Relaxed structures: P3121 GeO2(10-10) on P3121 AlPO4(10-10)

2 cells of GeO2(10-10) on 1 of AlPO4(10-10), with [1-210] along [1-210]; the film is strained by −0.7% and −3.7% in the plane and +2.4% along its normal. The learned potential PET-MAD placed the film on the substrate, for up to three pairs of terminations. DFT then relaxed up to 6 Å on each side of the interface, with the rest of the substrate held and the rest of the film rigid, and the same atoms of each slab alone.

The strained slab of P3121 GeO2(10-10) alone (30 Ge and 60 O atoms), relaxed in r2SCAN+rVV10:
90
Lattice="4.8919 0 0 0 10.8831 0 0 0 35.84" pbc="T T F"
O 2.997 2.798 7.015
O 2.81 8.214 7.015
Ge 2.806 3.57 8.422
Ge 2.736 9.009 8.42
O 1.632 4.783 8.861
O 1.636 10.283 8.878
O 3.753 8.67 9.83
O 3.751 3.232 9.88
O 4.308 0.418 10.24
O 4.326 5.86 10.198
Ge 1.093 5.37 10.407
Ge 1.081 10.829 10.431
Ge 3.541 1.836 10.904
O 1.865 6.859 10.911
Ge 3.557 7.277 10.863
O 1.848 1.426 10.962
O 1.315 4.152 11.635
O 1.313 9.583 11.63
O 4.138 7.699 12.449
O 4.132 2.26 12.485
Ge 0.232 3.641 12.895
Ge 0.231 9.075 12.892
O 4.058 4.968 13.281
O 4.055 10.399 13.282
O 1.237 3.149 14.226
O 1.237 8.591 14.226
O 1.772 0.426 14.628
O 1.772 5.867 14.628
Ge 3.439 5.422 14.837
Ge 3.439 10.863 14.837
Ge 0.992 1.821 15.334
Ge 0.992 7.263 15.334
O 4.217 1.375 15.547
O 4.217 6.817 15.547
O 3.686 4.094 15.946
O 3.686 9.535 15.946
O 1.611 2.28 16.891
O 1.611 7.721 16.891
Ge 2.66 3.623 17.272
Ge 2.66 9.065 17.272
O 1.615 4.971 17.65
O 1.615 10.413 17.65
O 3.683 3.149 18.598
O 3.683 8.591 18.598
O 4.218 0.426 18.999
O 4.218 5.867 18.999
Ge 0.994 5.422 19.209
Ge 0.994 10.863 19.209
Ge 3.438 1.821 19.706
Ge 3.438 7.263 19.706
O 1.771 1.375 19.918
O 1.771 6.817 19.918
O 1.24 4.094 20.318
O 1.24 9.535 20.318
O 4.057 2.28 21.263
O 4.057 7.721 21.263
Ge 0.214 3.623 21.643
Ge 0.214 9.065 21.643
O 4.061 4.971 22.022
O 4.061 10.413 22.022
O 1.237 3.149 22.969
O 1.237 8.591 22.969
O 1.772 0.426 23.371
O 1.772 5.867 23.371
Ge 3.439 5.422 23.581
Ge 3.439 10.863 23.581
Ge 1 1.84 24.064
Ge 1 7.281 24.064
O 4.222 1.391 24.249
O 4.222 6.833 24.249
O 3.705 4.142 24.77
O 3.705 9.583 24.77
O 1.547 2.482 25.566
O 1.547 7.923 25.566
Ge 2.74 3.61 26.172
Ge 2.74 9.052 26.172
O 2.194 0.048 26.445
O 2.194 5.49 26.445
O 3.982 2.509 26.914
O 3.982 7.95 26.914
Ge 3.26 1.109 27.558
Ge 3.26 6.55 27.558
O 1.845 3.494 27.882
O 1.845 8.935 27.882
Ge 1.195 5.064 27.992
O 4.397 5.28 27.983
Ge 1.195 10.506 27.992
O 4.397 10.722 27.983
O 2.062 0.899 28.854
O 2.062 6.34 28.854

The interface (15 Al, 30 Ge, 120 O and 15 P atoms), relaxed in r2SCAN+rVV10:
180
Lattice="4.8919 0 0 0 10.8831 0 0 0 60.48" pbc="T T F"
O 4.5 2.461 6.817
O 2.451 1.32 7.855
P 3.928 1.812 7.982
O 4.664 0.504 8.489
Al 1.43 0.247 8.658
O 3.707 8.447 9.192
O 3.943 2.711 9.287
O 1.906 10.123 9.918
P 2.846 8.904 10.277
Al 3.436 2.731 10.882
O 1.879 7.85 10.863
O 1.774 2.127 11.054
O 3.637 9.487 11.522
O 3.629 4.21 11.706
O 4.44 1.387 12.002
O 4.465 6.528 12.108
Al 1.153 7.257 12.285
P 1.083 1.711 12.353
P 3.583 5.421 12.655
Al 3.459 10.724 12.66
O 2.152 5.903 12.843
O 1.815 0.494 12.911
O 1.104 2.861 13.34
O 1.078 8.542 13.501
O 4.102 4.93 14.011
O 4.196 10.214 14.147
Al 0.189 3.628 14.629
P 0.192 9.069 14.629
O 4.196 7.925 15.11
O 4.102 2.325 15.246
O 1.083 9.581 15.754
O 1.154 4.297 15.903
O 2.153 1.303 16.371
O 1.988 6.586 16.385
P 3.573 1.814 16.581
Al 3.575 7.255 16.583
Al 1.129 0 16.91
P 1.127 5.442 16.913
O 4.434 0.669 17.109
O 4.599 5.953 17.122
O 3.6 2.959 17.59
O 3.529 8.558 17.74
O 1.656 4.93 18.247
O 1.75 10.214 18.384
Al 2.635 3.628 18.865
P 2.638 9.069 18.865
O 1.75 7.925 19.347
O 1.656 2.325 19.483
O 3.529 9.581 19.99
O 3.6 4.297 20.14
O 4.599 1.303 20.608
O 4.434 6.586 20.621
P 1.127 1.814 20.818
Al 1.129 7.255 20.82
Al 3.575 0 21.147
P 3.573 5.442 21.149
O 1.988 0.669 21.345
O 2.153 5.953 21.359
O 1.154 2.959 21.827
O 1.083 8.558 21.977
O 4.102 4.93 22.484
O 4.196 10.214 22.62
Al 0.189 3.628 23.102
P 0.192 9.069 23.102
O 4.196 7.925 23.583
O 4.102 2.325 23.719
O 1.083 9.597 24.226
O 1.148 4.388 24.336
O 1.852 6.749 24.78
O 2.148 1.373 24.895
P 3.593 1.819 25.075
Al 3.483 7.411 25.09
P 1.145 5.523 25.338
Al 1.166 10.879 25.45
O 4.454 0.68 25.58
O 4.496 5.839 25.695
O 3.7 3.008 26.05
O 3.561 8.554 26.315
O 1.857 5.072 26.604
Al 3.521 4.524 26.804
O 1.904 10.323 26.864
P 2.77 9.222 27.537
O 1.751 8.118 27.947
O 4.123 4.593 28.39
O 3.676 9.706 28.579
O 2.23 5.833 29.382
O 4.546 6.826 29.404
P 3.713 5.568 29.531
Al 1.329 7.366 29.451
O 3.995 4.855 30.866
O 1.866 7.991 30.941
O 4.83 1.561 31.502
O 1.563 3.983 31.78
O 2.268 10.71 31.906
O 4.701 9.52 32.031
Ge 3.959 0.18 32.205
Ge 1.51 9.121 32.154
Ge 3.048 4.672 32.379
Ge 0.548 2.797 32.615
O 3.151 6.213 33.162
O 4.045 3.594 33.297
O 1.671 8.447 33.775
O 3.92 0.722 33.865
O 1.537 2.513 34.012
Ge 2.299 6.986 34.486
Ge 2.524 1.269 34.72
O 1.143 5.752 34.978
O 1.39 0.005 35.06
O 3.263 7.471 35.871
O 3.334 1.933 36.093
O 3.829 4.729 36.352
O 3.841 10.171 36.385
Ge 0.609 5.186 36.544
Ge 0.614 10.608 36.578
Ge 3.049 3.328 37.055
Ge 3.049 8.77 37.055
O 1.383 3.774 37.268
O 1.383 9.216 37.268
O 0.851 1.055 37.667
O 0.851 6.497 37.667
O 3.668 2.87 38.612
O 3.668 8.311 38.612
Ge 4.718 1.526 38.993
Ge 4.718 6.967 38.993
O 3.672 0.178 39.371
O 3.672 5.62 39.371
O 0.849 2 40.319
O 0.849 7.441 40.319
O 1.383 4.723 40.72
O 1.383 10.165 40.72
Ge 3.051 5.169 40.93
Ge 3.051 10.611 40.93
Ge 0.603 3.328 41.427
Ge 0.603 8.77 41.427
O 3.829 3.774 41.639
O 3.829 9.216 41.639
O 3.297 1.055 42.039
O 3.297 6.497 42.039
O 1.222 2.87 42.984
O 1.222 8.311 42.984
Ge 2.272 1.526 43.364
Ge 2.272 6.967 43.364
O 1.226 0.178 43.743
O 1.226 5.62 43.743
O 3.295 2 44.69
O 3.295 7.441 44.69
O 3.829 4.723 45.092
O 3.829 10.165 45.092
Ge 0.605 5.169 45.301
Ge 0.605 10.611 45.301
Ge 3.049 3.328 45.798
Ge 3.049 8.77 45.798
O 1.383 3.774 46.011
O 1.383 9.216 46.011
O 0.851 1.055 46.411
O 0.851 6.497 46.411
O 3.67 2.87 47.356
O 3.67 8.311 47.356
Ge 4.737 1.545 47.739
Ge 4.737 6.987 47.739
O 3.747 0.173 48.187
O 3.747 5.614 48.187
O 0.921 2.04 49.016
O 0.921 7.482 49.016
O 1.467 4.768 49.707
O 1.467 10.209 49.707
Ge 3.161 5.175 49.76
Ge 3.161 10.616 49.76
Ge 0.697 3.283 50.215
Ge 0.697 8.724 50.215
O 3.928 3.756 50.422
O 3.928 9.198 50.422
O 3.357 1.104 50.831
O 3.357 6.546 50.831
O 1.249 2.727 51.773
O 1.249 8.169 51.773
Ge 2.345 1.458 52.224
Ge 2.345 6.899 52.224
O 2.42 0.682 53.64
O 2.42 6.123 53.64

The strained slab of P3121 GeO2(10-10) alone (30 Ge and 60 O atoms), relaxed in r2SCAN+rVV10:
90
Lattice="4.8919 0 0 0 10.8831 0 0 0 35.84" pbc="T T F"
O 3.031 4.407 6.823
O 2.376 1.435 6.898
O 0.328 6.732 6.904
O 1.285 9.825 7.02
O 3.732 9.095 7.36
Ge 2.759 10.615 7.549
Ge 2.123 3.092 7.588
O 0.518 3.856 7.638
Ge 4.378 5.294 7.572
Ge 0.436 8.383 7.639
O 3.599 6.137 8.921
O 3.462 0.193 9.086
O 1.319 8.105 9.162
O 2.369 2.855 9.309
Ge 2.331 6.843 9.883
Ge 2.6 1.315 10.108
O 1.143 0.39 10.428
O 1.236 5.57 10.371
O 3.216 7.497 11.244
O 3.41 1.869 11.536
O 3.834 4.724 11.747
O 3.843 10.156 11.758
Ge 0.614 5.169 11.941
Ge 0.613 10.625 11.955
Ge 3.054 3.323 12.443
Ge 3.054 8.765 12.443
O 1.387 3.769 12.655
O 1.387 9.211 12.655
O 0.856 1.051 13.055
O 0.856 6.492 13.055
O 3.673 2.865 14
O 3.673 8.306 14
Ge 4.723 1.521 14.381
Ge 4.723 6.963 14.381
O 3.677 0.173 14.759
O 3.677 5.615 14.759
O 0.854 1.995 15.706
O 0.854 7.437 15.706
O 1.388 4.718 16.108
O 1.388 10.16 16.108
Ge 3.056 5.164 16.318
Ge 3.056 10.606 16.318
Ge 0.608 3.323 16.815
Ge 0.608 8.765 16.815
O 3.833 3.769 17.027
O 3.833 9.211 17.027
O 3.302 1.051 17.427
O 3.302 6.492 17.427
O 1.227 2.865 18.372
O 1.227 8.306 18.372
Ge 2.277 1.521 18.752
Ge 2.277 6.963 18.752
O 1.231 0.173 19.13
O 1.231 5.615 19.13
O 3.299 1.995 20.078
O 3.299 7.437 20.078
O 3.834 4.718 20.48
O 3.834 10.16 20.48
Ge 0.61 5.164 20.689
Ge 0.61 10.606 20.689
Ge 3.054 3.323 21.186
Ge 3.054 8.765 21.186
O 1.387 3.769 21.399
O 1.387 9.211 21.399
O 0.856 1.051 21.798
O 0.856 6.492 21.798
O 3.675 2.865 22.743
O 3.675 8.307 22.743
Ge 4.742 1.54 23.127
Ge 4.742 6.982 23.127
O 3.751 0.168 23.575
O 3.751 5.61 23.575
O 0.926 2.035 24.404
O 0.926 7.477 24.404
O 1.472 4.763 25.095
Ge 3.166 5.17 25.148
O 1.472 10.204 25.095
Ge 3.166 10.611 25.148
Ge 0.702 3.278 25.602
Ge 0.702 8.719 25.602
O 3.932 3.751 25.81
O 3.932 9.193 25.81
O 3.362 1.1 26.218
O 3.362 6.541 26.218
O 1.254 2.722 27.16
O 1.254 8.164 27.16
Ge 2.35 1.453 27.612
Ge 2.35 6.894 27.612
O 2.425 0.677 29.028
O 2.425 6.118 29.028
